Relaxed crystal structures

Al5C3N (P63/mmc), relaxed in r2SCAN:
{"group": "P6_3/mmc", "cell": {"a": 3.328, "c": 20.806}, "sites": [["Al", "2c", "1/3", "2/3", 0.25], ["Al", "4e", 0, 0, 0.1541], ["Al", "4f", "1/3", "2/3", 0.0479], ["C", "2a", 0, 0, 0], ["C", "4f", "1/3", "2/3", 0.14], ["N", "2b", 0, 0, 0.25]]}

BaB4C2N2 (Cmce), relaxed in r2SCAN:
{"group": "Cmce", "cell": {"a": 5.234, "b": 9.057, "c": 10.402}, "sites": [["Ba", "4a", 0, 0, 0], ["C", "8e", 0.25, 0.0707, 0.25], ["B", "8e", 0.25, 0.9018, 0.25], ["B", "8f", 0, 0.1549, 0.2575], ["N", "8f", 0, 0.82, 0.2446]]}

SrB5C2N3 (Cmcm), relaxed in r2SCAN:
{"group": "Cmcm", "cell": {"a": 12.946, "b": 4.496, "c": 9.658}, "sites": [["Sr", "4a", 0, 0, 0], ["N", "4c", 0, 0.6733, 0.25], ["C", "8g", 0.1015, 0.1718, 0.25], ["N", "8g", 0.2, 0.6707, 0.25], ["B", "4c", 0, 0.3416, 0.25], ["B", "8g", 0.1023, 0.8332, 0.25], ["B", "8g", 0.2031, 0.342, 0.25]]}

LaB7C3N4 (P63/m), relaxed in r2SCAN:
{"group": "P6_3/m", "cell": {"a": 6.854, "c": 9.389}, "sites": [["La", "2b", 0, 0, 0], ["C", "6h", 0.1925, 0.2429, 0.25], ["N", "6h", 0.4799, 0.098, 0.25], ["N", "2c", "1/3", "2/3", 0.25], ["B", "6h", 0.8043, 0.7526, 0.25], ["B", "6h", 0.5161, 0.9032, 0.25], ["B", "2d", "2/3", "1/3", 0.25]]}

Na2B5C2N3 (C2221), relaxed in r2SCAN:
{"group": "C222_1", "cell": {"a": 12.981, "b": 4.491, "c": 8.963}, "sites": [["Na", "4a", 0.9795, 0, 0], ["Na", "4a", 0.2196, 0, 0], ["N", "4b", 0, 0.6605, 0.25], ["C", "8c", 0.1014, 0.16, 0.2357], ["N", "8c", 0.2, 0.6607, 0.2491], ["B", "4b", 0, 0.331, 0.25], ["B", "8c", 0.0996, 0.8222, 0.2439], ["B", "8c", 0.2016, 0.3298, 0.2434]]}

Li2B5C2N3 (C2221), relaxed in r2SCAN:
{"group": "C222_1", "cell": {"a": 12.938, "b": 4.481, "c": 7.482}, "sites": [["Li", "4a", 0.9906, 0, 0], ["Li", "4a", 0.2023, 0, 0], ["N", "4b", 0, 0.6574, 0.25], ["C", "8c", 0.1011, 0.1551, 0.2341], ["N", "8c", 0.2004, 0.657, 0.2507], ["B", "4b", 0, 0.328, 0.25], ["B", "8c", 0.0998, 0.8171, 0.2466], ["B", "8c", 0.2014, 0.3265, 0.2435]]}

NaB4C2N3 (C2/c), relaxed in r2SCAN:
{"group": "C2/c", "cell": {"a": 7.642, "b": 13.241, "c": 9.569, "beta": 107.31}, "sites": [["Na", "8f", 0.7792, 0.0768, 0.0004], ["C", "4e", 0, 0.0317, 0.25], ["C", "4e", 0, 0.1402, 0.25], ["C", "8f", 0.3364, 0.4774, 0.2481], ["B", "4e", 0, 0.3642, 0.25], ["B", "4e", 0, 0.6986, 0.25], ["B", "8f", 0.3357, 0.0337, 0.2536], ["B", "8f", 0.3351, 0.3633, 0.2469], ["B", "8f", 0.3298, 0.6985, 0.249], ["N", "4e", 0, 0.4761, 0.25], ["N", "4e", 0, 0.8068, 0.25], ["N", "8f", 0.3393, 0.1441, 0.2563], ["N", "8f", 0.3314, 0.8096, 0.2467]]}

CsB4C2N3 (C2/c), relaxed in r2SCAN:
{"group": "C2/c", "cell": {"a": 7.645, "b": 13.244, "c": 12.89, "beta": 109.5}, "sites": [["Cs", "8f", 0.7634, 0.0794, 0.0033], ["C", "4e", 0, 0.0528, 0.25], ["C", "4e", 0, 0.161, 0.25], ["C", "8f", 0.3398, 0.4987, 0.254], ["B", "4e", 0, 0.3858, 0.25], ["B", "4e", 0, 0.7196, 0.25], ["B", "8f", 0.3332, 0.0546, 0.2485], ["B", "8f", 0.3359, 0.3848, 0.2503], ["B", "8f", 0.331, 0.7191, 0.251], ["N", "4e", 0, 0.4974, 0.25], ["N", "4e", 0, 0.828, 0.25], ["N", "8f", 0.3376, 0.1652, 0.251], ["N", "8f", 0.3332, 0.8306, 0.2503]]}

Na2B5C2N3 (C2221), relaxed in r2SCANh:
{"group": "C222_1", "cell": {"a": 12.955, "b": 4.483, "c": 8.968}, "sites": [["Na", "4a", 0.9795, 0, 0], ["Na", "4a", 0.2196, 0, 0], ["N", "4b", 0, 0.6601, 0.25], ["C", "8c", 0.1014, 0.1595, 0.2357], ["N", "8c", 0.2, 0.6602, 0.2491], ["B", "4b", 0, 0.3306, 0.25], ["B", "8c", 0.0996, 0.8216, 0.244], ["B", "8c", 0.2017, 0.3294, 0.2435]]}

Na2B5C2N3 (C2/c), relaxed in r2SCAN:
{"group": "C2/c", "cell": {"a": 12.978, "b": 4.491, "c": 10.357, "beta": 120.08}, "sites": [["Na", "8f", 0.1189, -0.0224, -0.0031], ["N", "4e", 0, 0.663, 0.25], ["C", "8f", 0.0954, 0.1624, 0.2351], ["N", "8f", 0.1996, 0.6627, 0.249], ["B", "4e", 0, 0.3338, 0.25], ["B", "8f", 0.0972, 0.8244, 0.2438], ["B", "8f", 0.1987, 0.3319, 0.2424]]}

Na2B5C2N3 (C2), relaxed in r2SCAN:
{"group": "C2", "cell": {"a": 12.985, "b": 4.492, "c": 5.206, "beta": 120.24}, "sites": [["Na", "4c", 0.1185, 0.025, 0.9919], ["N", "2b", 0, 0.6767, 0.5], ["C", "4c", 0.0965, 0.1761, 0.4757], ["N", "4c", 0.1996, 0.6766, 0.4975], ["B", "2b", 0, 0.3472, 0.5], ["B", "4c", 0.0976, 0.8383, 0.489], ["B", "4c", 0.1995, 0.3458, 0.4888]]}
